Relaxed structures from a DFT study of Bi on Mo's site at the 1/2⟨111⟩ edge dislocation in Mo (Im-3m)

They can include metastable forms and reference structures, such as a clean host or a free molecule. Learned potentials proposed many of the starting structures, and made any amorphous part.

The defect in the dipole's cell (BiMo608), relaxed in PBEsol with the first 430 atoms held:
609
Lattice="39.4671 0 0 0.48 30.9928 -2.5555 0 0 7.6665" pbc="T T T"
Mo 0.737 15.525 -1.279
Mo 19.166 15.548 -1.276
Mo 3.352 15.666 -1.283
Mo 16.553 15.688 -1.271
Mo 5.978 15.79 -1.285
Mo 13.926 15.808 -1.269
Mo 8.623 15.868 -1.281
Mo 11.278 15.875 -1.274
Mo 0.596 20.058 -1.292
Mo 3.249 20.169 -1.292
Mo 16.651 20.191 -1.264
Mo 5.921 20.255 -1.288
Mo 8.605 20.305 -1.281
Mo 11.294 20.31 -1.274
Mo 13.979 20.27 -1.267
Mo 39.84 24.508 -1.276
Mo 3.116 24.606 -1.279
Mo 16.776 24.633 -1.279
Mo 5.853 24.684 -1.278
Mo 8.585 24.732 -1.278
Mo 11.314 24.739 -1.277
Mo 14.043 24.704 -1.277
Mo 36.798 28.696 -1.271
Mo 39.632 28.833 -1.274
Mo 2.982 28.958 -1.275
Mo 16.897 29.002 -1.282
Mo 5.782 29.067 -1.276
Mo 8.563 29.141 -1.276
Mo 14.105 29.103 -1.283
Mo 11.332 29.156 -1.281
Mo 7.921 9.15 -0.061
Mo 0.536 0.027 -0.001
Mo 17.433 0.123 -0.001
Mo 3.369 0.162 -0.002
Mo 6.193 0.287 -0.003
Mo 14.602 0.259 -0.001
Mo 8.998 0.365 -0.001
Mo 11.792 0.355 -0.001
Mo 26 4.092 0.002
Mo 28.751 4.053 -0.001
Mo 31.499 4.063 -0.003
Mo 34.255 4.121 -0.004
Mo 23.237 4.174 0.003
Mo 37.024 4.211 -0.005
Mo 0.342 4.321 -0.009
Mo 20.457 4.281 0.006
Mo 3.151 4.448 -0.015
Mo 17.654 4.41 0.012
Mo 6.005 4.602 -0.018
Mo 14.806 4.567 0.015
Mo 11.882 4.737 0
Mo 8.942 4.756 -0.001
Mo 26.061 8.509 -0.007
Mo 28.769 8.474 -0.003
Mo 31.477 8.481 0.001
Mo 34.185 8.527 0.005
Mo 23.36 8.578 -0.009
Mo 36.887 8.604 0.007
Mo 20.668 8.673 -0.008
Mo 39.581 8.703 0.005
Mo 2.783 8.817 0
Mo 17.996 8.785 -0.003
Mo 15.368 8.926 0.015
Mo 5.402 8.957 -0.021
Mo 10.372 9.237 0.008
Mo 34.122 12.977 0.009
Mo 36.768 13.08 0.011
Mo 20.845 13.179 -0.012
Mo 39.395 13.207 0.009
Mo 2.541 13.349 0.006
Mo 18.233 13.32 -0.008
Mo 5.145 13.5 0.004
Mo 15.631 13.474 -0.004
Mo 7.76 13.626 0.002
Mo 13.021 13.609 -0.001
Mo 10.391 13.67 0
Mo 39.271 17.75 -0.011
Mo 2.426 17.883 -0.013
Mo 5.066 17.995 -0.012
Mo 15.719 17.981 0.014
Mo 7.724 18.072 -0.007
Mo 10.396 18.096 0.002
Mo 13.065 18.064 0.01
Mo 39.064 22.264 -0.007
Mo 2.286 22.367 -0.008
Mo 15.813 22.448 0.007
Mo 4.986 22.452 -0.007
Mo 7.693 22.509 -0.004
Mo 10.401 22.529 0.001
Mo 13.109 22.507 0.004
Mo 38.8 26.642 0.008
Mo 2.124 26.756 0.004
Mo 4.898 26.854 0.002
Mo 7.657 26.924 0.001
Mo 10.407 26.95 0
Mo 13.156 26.926 -0.003
Mo 15.914 26.857 -0.004
Mo 35.763 30.797 -0.001
Mo 21.696 30.924 -0.001
Mo 38.594 30.931 -0.001
Mo 12.836 9.119 0.058
Mo 4.847 6.682 1.25
Mo 7.726 6.818 1.226
Mo 30.587 1.847 1.276
Mo 25.041 1.926 1.281
Mo 27.819 1.855 1.279
Mo 33.362 1.905 1.274
Mo 22.242 2.038 1.281
Mo 36.157 2.006 1.274
Mo 38.969 2.127 1.272
Mo 19.421 2.17 1.283
Mo 2.33 2.26 1.269
Mo 16.58 2.319 1.285
Mo 5.179 2.408 1.269
Mo 8.033 2.543 1.271
Mo 13.721 2.477 1.281
Mo 10.875 2.571 1.279
Mo 25.12 6.316 1.276
Mo 27.85 6.268 1.276
Mo 30.578 6.262 1.276
Mo 33.309 6.298 1.277
Mo 22.385 6.396 1.278
Mo 36.044 6.367 1.277
Mo 19.643 6.496 1.283
Mo 38.785 6.46 1.275
Mo 2.066 6.567 1.267
Mo 16.886 6.612 1.296
Mo 14.068 6.742 1.31
Mo 11.056 6.852 1.3
Mo 27.882 10.699 1.27
Mo 30.571 10.69 1.277
Mo 33.258 10.725 1.284
Mo 22.534 10.842 1.262
Mo 25.2 10.752 1.264
Mo 35.934 10.801 1.29
Mo 38.594 10.906 1.29
Mo 1.764 11.03 1.288
Mo 19.887 10.957 1.265
Mo 17.268 11.093 1.27
Mo 4.369 11.178 1.281
Mo 14.681 11.264 1.281
Mo 6.945 11.353 1.271
Mo 12.107 11.42 1.286
Mo 9.524 11.462 1.274
Mo 38.463 15.43 1.279
Mo 1.608 15.573 1.275
Mo 17.425 15.642 1.284
Mo 4.225 15.71 1.271
Mo 6.857 15.822 1.271
Mo 14.804 15.772 1.287
Mo 9.509 15.879 1.276
Mo 12.163 15.86 1.284
Mo 1.477 20.097 1.264
Mo 4.138 20.201 1.263
Mo 14.872 20.248 1.29
Mo 6.814 20.276 1.27
Mo 9.502 20.311 1.276
Mo 12.19 20.302 1.284
Mo 1.288 24.542 1.279
Mo 4.029 24.635 1.277
Mo 6.765 24.704 1.276
Mo 9.495 24.739 1.278
Mo 12.223 24.732 1.278
Mo 14.953 24.684 1.278
Mo 37.745 28.743 1.284
Mo 1.106 28.876 1.282
Mo 3.917 28.997 1.28
Mo 17.833 28.961 1.272
Mo 6.712 29.097 1.28
Mo 12.255 29.145 1.275
Mo 15.033 29.074 1.272
Mo 9.486 29.154 1.278
Mo 37.95 4.246 2.55
Mo 1.275 4.361 2.545
Mo 4.096 4.495 2.539
Mo 6.971 4.659 2.537
Mo 26.964 8.493 2.55
Mo 21.564 8.639 2.547
Mo 24.26 8.552 2.547
Mo 6.254 9.014 2.521
Mo 8.748 9.203 2.507
Mo 21.718 13.135 2.542
Mo 19.102 13.271 2.546
Mo 0.676 17.796 2.544
Mo 3.303 17.923 2.542
Mo 5.95 18.025 2.544
Mo 0.491 22.3 2.548
Mo 3.185 22.398 2.547
Mo 5.887 22.475 2.549
Mo 1.48 0.072 2.554
Mo 18.378 0.075 2.554
Mo 4.312 0.206 2.554
Mo 15.544 0.216 2.554
Mo 7.13 0.321 2.553
Mo 12.727 0.331 2.556
Mo 9.93 0.373 2.554
Mo 24.16 4.143 2.558
Mo 26.917 4.074 2.557
Mo 29.666 4.051 2.554
Mo 32.417 4.078 2.552
Mo 35.176 4.148 2.552
Mo 21.386 4.243 2.561
Mo 18.592 4.365 2.566
Mo 15.761 4.51 2.57
Mo 12.871 4.684 2.567
Mo 9.923 4.78 2.555
Mo 29.671 8.472 2.554
Mo 32.38 8.492 2.558
Mo 35.087 8.55 2.561
Mo 37.787 8.635 2.562
Mo 1.008 8.739 2.56
Mo 18.882 8.746 2.551
Mo 3.665 8.86 2.552
Mo 16.235 8.876 2.562
Mo 13.665 9.045 2.599
Mo 11.18 9.222 2.593
Mo 35.006 13.008 2.566
Mo 37.646 13.12 2.566
Mo 0.801 13.253 2.564
Mo 3.409 13.399 2.561
Mo 16.498 13.422 2.551
Mo 6.015 13.547 2.559
Mo 13.892 13.569 2.553
Mo 8.635 13.652 2.557
Mo 11.269 13.661 2.556
Mo 16.6 17.945 2.569
Mo 13.952 18.041 2.567
Mo 8.614 18.086 2.55
Mo 11.287 18.092 2.56
Mo 16.712 22.421 2.562
Mo 8.596 22.52 2.553
Mo 11.304 22.526 2.557
Mo 14.012 22.491 2.56
Mo 39.732 26.682 2.562
Mo 3.05 26.791 2.558
Mo 16.837 26.826 2.55
Mo 5.819 26.882 2.557
Mo 8.574 26.938 2.556
Mo 11.323 26.948 2.554
Mo 14.074 26.907 2.552
Mo 36.706 30.841 2.555
Mo 39.539 30.976 2.555
Mo 28.742 1.844 3.833
Mo 25.969 1.896 3.836
Mo 31.511 1.86 3.83
Mo 34.292 1.935 3.829
Mo 23.177 1.997 3.836
Mo 37.092 2.045 3.829
Mo 20.364 2.124 3.837
Mo 0.443 2.17 3.827
Mo 3.277 2.308 3.824
Mo 17.53 2.267 3.84
Mo 14.674 2.425 3.839
Mo 6.132 2.458 3.825
Mo 8.98 2.568 3.826
Mo 11.822 2.555 3.837
Mo 26.031 6.296 3.831
Mo 28.759 6.262 3.831
Mo 31.488 6.269 3.831
Mo 34.22 6.318 3.832
Mo 23.297 6.366 3.832
Mo 36.957 6.397 3.832
Mo 0.233 6.494 3.828
Mo 20.558 6.461 3.835
Mo 2.987 6.605 3.816
Mo 17.809 6.572 3.845
Mo 5.788 6.724 3.801
Mo 8.73 6.847 3.791
Mo 26.093 10.73 3.821
Mo 28.778 10.691 3.827
Mo 31.467 10.697 3.834
Mo 34.152 10.747 3.842
Mo 23.421 10.809 3.817
Mo 36.823 10.834 3.845
Mo 20.767 10.916 3.819
Mo 39.476 10.945 3.845
Mo 18.138 11.045 3.824
Mo 2.636 11.076 3.842
Mo 5.231 11.236 3.833
Mo 15.54 11.203 3.832
Mo 7.805 11.399 3.826
Mo 12.967 11.376 3.841
Mo 10.387 11.468 3.835
Mo 36.719 15.337 3.837
Mo 39.334 15.478 3.833
Mo 2.48 15.62 3.828
Mo 18.296 15.595 3.837
Mo 15.679 15.732 3.841
Mo 5.101 15.752 3.825
Mo 7.739 15.848 3.828
Mo 13.045 15.837 3.841
Mo 10.394 15.881 3.835
Mo 39.184 20.016 3.82
Mo 2.362 20.134 3.819
Mo 5.028 20.23 3.821
Mo 15.762 20.221 3.846
Mo 7.709 20.293 3.827
Mo 10.398 20.313 3.834
Mo 13.085 20.288 3.841
Mo 38.925 24.473 3.838
Mo 2.202 24.575 3.833
Mo 4.942 24.661 3.832
Mo 7.675 24.72 3.832
Mo 10.405 24.741 3.833
Mo 13.133 24.72 3.833
Mo 15.864 24.66 3.832
Mo 38.689 28.789 3.839
Mo 2.045 28.918 3.836
Mo 18.771 28.919 3.827
Mo 4.851 29.034 3.835
Mo 15.964 29.04 3.828
Mo 7.638 29.122 3.835
Mo 13.179 29.128 3.829
Mo 10.409 29.159 3.832
Mo 15.018 6.695 3.86
Mo 12.106 6.833 3.881
Mo 19.324 0.027 5.11
Mo 2.425 0.117 5.11
Mo 5.254 0.248 5.109
Mo 16.488 0.17 5.109
Mo 8.065 0.348 5.109
Mo 13.663 0.298 5.111
Mo 10.86 0.369 5.109
Mo 25.081 4.116 5.113
Mo 27.834 4.061 5.111
Mo 30.582 4.054 5.108
Mo 33.335 4.097 5.107
Mo 22.313 4.207 5.115
Mo 36.099 4.179 5.106
Mo 19.526 4.322 5.119
Mo 38.878 4.283 5.103
Mo 2.211 4.403 5.099
Mo 5.047 4.546 5.093
Mo 16.71 4.458 5.126
Mo 13.843 4.626 5.127
Mo 7.948 4.712 5.099
Mo 10.895 4.772 5.108
Mo 25.16 8.528 5.103
Mo 27.866 8.482 5.106
Mo 30.574 8.474 5.11
Mo 33.283 8.508 5.114
Mo 22.462 8.607 5.102
Mo 35.988 8.576 5.117
Mo 19.774 8.708 5.104
Mo 38.685 8.668 5.117
Mo 1.898 8.776 5.114
Mo 17.114 8.829 5.112
Mo 4.54 8.907 5.101
Mo 14.512 8.981 5.139
Mo 7.095 9.082 5.061
Mo 9.574 9.234 5.087
Mo 35.888 13.042 5.121
Mo 19.972 13.224 5.099
Mo 38.521 13.163 5.121
Mo 1.672 13.3 5.119
Mo 4.277 13.45 5.115
Mo 17.365 13.37 5.104
Mo 14.762 13.523 5.107
Mo 6.886 13.59 5.114
Mo 12.146 13.64 5.111
Mo 9.513 13.667 5.112
Mo 38.4 17.703 5.101
Mo 1.55 17.84 5.099
Mo 17.478 17.906 5.124
Mo 4.184 17.96 5.098
Mo 14.837 18.013 5.123
Mo 6.836 18.051 5.101
Mo 9.504 18.094 5.109
Mo 12.177 18.081 5.118
Mo 1.388 22.334 5.103
Mo 4.085 22.426 5.103
Mo 6.79 22.494 5.105
Mo 9.499 22.527 5.11
Mo 12.207 22.519 5.113
Mo 14.913 22.471 5.117
Mo 1.196 26.72 5.116
Mo 3.974 26.824 5.113
Mo 17.761 26.792 5.105
Mo 6.739 26.905 5.112
Mo 9.491 26.947 5.111
Mo 12.239 26.94 5.108
Mo 14.993 26.884 5.107
Mo 34.821 30.755 5.111
Mo 37.65 30.886 5.111
Mo 20.75 30.972 5.11
Mo 12.011 9.179 5.168
Mo 6.746 6.771 6.35
Mo 29.665 1.842 6.388
Mo 26.895 1.872 6.391
Mo 32.435 1.88 6.385
Mo 24.11 1.959 6.391
Mo 35.223 1.969 6.385
Mo 21.304 2.08 6.392
Mo 38.03 2.085 6.383
Mo 1.385 2.214 6.382
Mo 18.477 2.218 6.394
Mo 4.227 2.357 6.38
Mo 15.628 2.372 6.396
Mo 7.084 2.505 6.384
Mo 12.77 2.521 6.391
Mo 9.927 2.575 6.386
Mo 24.209 6.34 6.387
Mo 26.94 6.28 6.386
Mo 29.668 6.26 6.387
Mo 32.398 6.281 6.387
Mo 35.132 6.341 6.387
Mo 21.472 6.427 6.389
Mo 37.871 6.428 6.387
Mo 1.149 6.53 6.381
Mo 18.727 6.533 6.397
Mo 3.913 6.644 6.367
Mo 15.956 6.653 6.412
Mo 13.098 6.794 6.433
Mo 9.837 6.851 6.375
Mo 26.987 10.712 6.378
Mo 29.674 10.688 6.385
Mo 32.363 10.709 6.392
Mo 24.31 10.779 6.374
Mo 35.044 10.772 6.399
Mo 21.649 10.878 6.373
Mo 37.71 10.868 6.401
Mo 0.888 10.987 6.401
Mo 19.011 11 6.377
Mo 3.505 11.125 6.396
Mo 16.403 11.146 6.383
Mo 6.089 11.297 6.385
Mo 13.826 11.325 6.396
Mo 8.665 11.438 6.381
Mo 11.248 11.452 6.396
Mo 37.592 15.383 6.391
Mo 29.684 19.519 -1.264
Mo 27.092 19.594 -1.287
Mo 32.28 19.584 -1.256
Mo 24.506 19.77 -1.289
Mo 34.848 19.764 -1.278
Mo 21.918 19.942 -1.277
Mo 37.442 19.924 -1.287
Mo 19.295 20.079 -1.267
Mo 25.053 24.299 -1.307
Mo 22.259 24.427 -1.299
Mo 37.09 24.399 -1.262
Mo 19.51 24.541 -1.283
Mo 31.106 28.445 -1.271
Mo 28.259 28.457 -1.28
Mo 25.397 28.58 -1.281
Mo 33.951 28.551 -1.269
Mo 22.544 28.73 -1.285
Mo 19.71 28.874 -1.285
Mo 31.346 24.142 -1.23
Mo 28.047 24.312 -1.176
Mo 34.292 24.283 -1.245
Mo 26.381 21.93 -0.075
Mo 28.785 12.905 -0.008
Mo 31.459 12.915 0.004
Mo 23.47 13.048 -0.017
Mo 26.12 12.958 -0.013
Mo 28.807 17.328 -0.001
Mo 26.177 17.427 -0.013
Mo 31.431 17.35 0.001
Mo 34.06 17.449 -0.001
Mo 23.567 17.563 -0.005
Mo 36.664 17.601 -0.006
Mo 20.963 17.72 0.004
Mo 18.35 17.86 0.011
Mo 28.902 21.814 -0.011
Mo 33.822 21.988 0.034
Mo 23.813 22.115 -0.022
Mo 36.412 22.141 0.006
Mo 21.178 22.253 -0.005
Mo 18.5 22.36 0.008
Mo 30.181 26.249 0.014
Mo 27.203 26.351 0.013
Mo 33.112 26.351 0.016
Mo 24.313 26.488 -0.019
Mo 35.984 26.51 0.017
Mo 21.481 26.635 -0.015
Mo 18.686 26.758 -0.008
Mo 30.146 30.633 0.001
Mo 27.347 30.675 0
Mo 32.948 30.686 0.003
Mo 24.527 30.787 -0.002
Mo 31.327 21.784 0.085
Mo 26.004 24.267 1.239
Mo 27.908 15.143 1.269
Mo 30.566 15.112 1.277
Mo 25.265 15.216 1.265
Mo 33.215 15.18 1.285
Mo 35.847 15.291 1.284
Mo 22.645 15.352 1.268
Mo 20.033 15.494 1.275
Mo 30.548 19.538 1.292
Mo 27.961 19.561 1.26
Mo 33.133 19.644 1.288
Mo 25.368 19.71 1.255
Mo 35.705 19.822 1.274
Mo 22.788 19.895 1.274
Mo 20.175 20.036 1.284
Mo 38.31 19.972 1.265
Mo 17.535 20.156 1.29
Mo 29.115 24.194 1.295
Mo 32.368 24.192 1.322
Mo 35.233 24.321 1.306
Mo 23.186 24.389 1.252
Mo 38.01 24.435 1.286
Mo 20.425 24.504 1.268
Mo 17.687 24.605 1.275
Mo 29.204 28.445 1.28
Mo 26.346 28.542 1.284
Mo 32.052 28.474 1.285
Mo 34.902 28.598 1.284
Mo 23.491 28.681 1.27
Mo 20.652 28.828 1.271
Mo 27.17 21.858 2.39
Mo 27.008 12.932 2.545
Mo 24.352 13.016 2.539
Mo 27.048 17.376 2.543
Mo 24.444 17.523 2.55
Mo 37.532 17.652 2.547
Mo 24.667 22.055 2.496
Mo 22.058 22.209 2.547
Mo 25.267 26.441 2.535
Mo 22.421 26.588 2.54
Mo 19.615 26.719 2.545
Mo 29.676 12.904 2.552
Mo 32.35 12.926 2.563
Mo 29.678 17.326 2.557
Mo 32.312 17.373 2.555
Mo 34.929 17.499 2.552
Mo 21.831 17.665 2.554
Mo 19.223 17.816 2.563
Mo 29.683 21.76 2.554
Mo 32.145 21.859 2.619
Mo 34.671 22.046 2.576
Mo 37.294 22.185 2.551
Mo 19.397 22.326 2.557
Mo 28.208 26.279 2.572
Mo 31.167 26.267 2.561
Mo 34.079 26.409 2.573
Mo 36.928 26.557 2.568
Mo 31.08 30.643 2.558
Mo 25.471 30.741 2.554
Mo 28.285 30.651 2.558
Mo 33.885 30.72 2.558
Mo 22.641 30.876 2.554
Mo 28.794 15.123 3.828
Mo 31.448 15.133 3.835
Mo 26.144 15.187 3.82
Mo 34.095 15.209 3.841
Mo 23.515 15.303 3.821
Mo 20.903 15.447 3.828
Mo 28.836 19.515 3.817
Mo 31.423 19.554 3.843
Mo 26.239 19.661 3.808
Mo 33.99 19.704 3.839
Mo 23.64 19.823 3.816
Mo 36.573 19.875 3.823
Mo 21.048 19.992 3.838
Mo 18.414 20.117 3.844
Mo 30.368 24.167 3.827
Mo 24.114 24.344 3.797
Mo 26.951 24.254 3.762
Mo 21.341 24.467 3.82
Mo 18.597 24.575 3.828
Mo 30.157 28.434 3.839
Mo 27.302 28.488 3.834
Mo 33.002 28.507 3.841
Mo 24.442 28.629 3.83
Mo 35.853 28.648 3.841
Mo 21.597 28.779 3.826
Mo 33.344 24.24 3.873
Mo 36.169 24.362 3.852
Mo 25.399 21.961 5.04
Bi 28.052 22.002 5.004
Mo 27.896 12.918 5.102
Mo 30.569 12.905 5.111
Mo 25.234 12.984 5.096
Mo 33.236 12.95 5.12
Mo 22.594 13.093 5.094
Mo 27.926 17.347 5.108
Mo 30.564 17.324 5.112
Mo 33.19 17.406 5.112
Mo 25.302 17.461 5.1
Mo 22.699 17.616 5.107
Mo 35.797 17.55 5.107
Mo 20.094 17.768 5.117
Mo 35.556 22.096 5.12
Mo 22.906 22.156 5.095
Mo 38.177 22.225 5.107
Mo 20.275 22.29 5.113
Mo 17.611 22.392 5.116
Mo 29.205 26.255 5.113
Mo 32.145 26.304 5.136
Mo 26.228 26.379 5.098
Mo 23.366 26.539 5.093
Mo 35.036 26.46 5.128
Mo 37.866 26.6 5.122
Mo 20.546 26.677 5.099
Mo 29.215 30.637 5.112
Mo 26.411 30.703 5.111
Mo 32.012 30.658 5.113
Mo 23.585 30.83 5.109
Mo 30.63 21.693 5.154
Mo 33.031 21.918 5.165
Mo 29.679 15.117 6.387
Mo 27.025 15.159 6.377
Mo 32.334 15.151 6.394
Mo 34.973 15.248 6.396
Mo 24.393 15.264 6.377
Mo 21.772 15.396 6.381
